Relaxed crystal structures

CrMoSe4 (P-6m2), relaxed in r2SCAN+rVV10:
{"group": "P-6m2", "cell": {"a": 3.309, "c": 13.032}, "sites": [["Cr", "1a", 0, 0, 0], ["Mo", "1b", 0, 0, 0.5], ["Se", "2h", "1/3", "2/3", 0.1202], ["Se", "2i", "2/3", "1/3", 0.373]]}

CrMoS4 (P-6m2), relaxed in r2SCAN+rVV10:
{"group": "P-6m2", "cell": {"a": 3.154, "c": 12.312}, "sites": [["Cr", "1a", 0, 0, 0], ["Mo", "1b", 0, 0, 0.5], ["S", "2h", "1/3", "2/3", 0.1173], ["S", "2i", "2/3", "1/3", 0.3732]]}

CrMoTe4 (P-6m2), relaxed in r2SCAN+rVV10:
{"group": "P-6m2", "cell": {"a": 3.558, "c": 14.425}, "sites": [["Cr", "1a", 0, 0, 0], ["Mo", "1b", 0, 0, 0.5], ["Te", "2h", "1/3", "2/3", 0.1225], ["Te", "2i", "2/3", "1/3", 0.376]]}

CrWTe4 (P-6m2), relaxed in r2SCAN+rVV10:
{"group": "P-6m2", "cell": {"a": 3.556, "c": 14.487}, "sites": [["Cr", "1a", 0, 0, 0], ["W", "1b", 0, 0, 0.5], ["Te", "2h", "1/3", "2/3", 0.122], ["Te", "2i", "2/3", "1/3", 0.3762]]}

CrWSe4 (P-6m2), relaxed in r2SCAN+rVV10:
{"group": "P-6m2", "cell": {"a": 3.305, "c": 13.091}, "sites": [["Cr", "1a", 0, 0, 0], ["W", "1b", 0, 0, 0.5], ["Se", "2h", "1/3", "2/3", 0.1198], ["Se", "2i", "2/3", "1/3", 0.373]]}

CrZrSe4 (P3m1), relaxed in r2SCAN+rVV10:
{"group": "P3m1", "cell": {"a": 3.637, "c": 12.332}, "sites": [["Cr", "1a", 0, 0, 0], ["Zr", "1b", "1/3", "2/3", 0.5009], ["Se", "1b", "1/3", "2/3", 0.1189], ["Se", "1b", "1/3", "2/3", 0.8815], ["Se", "1a", 0, 0, 0.3686], ["Se", "1c", "2/3", "1/3", 0.6338]]}
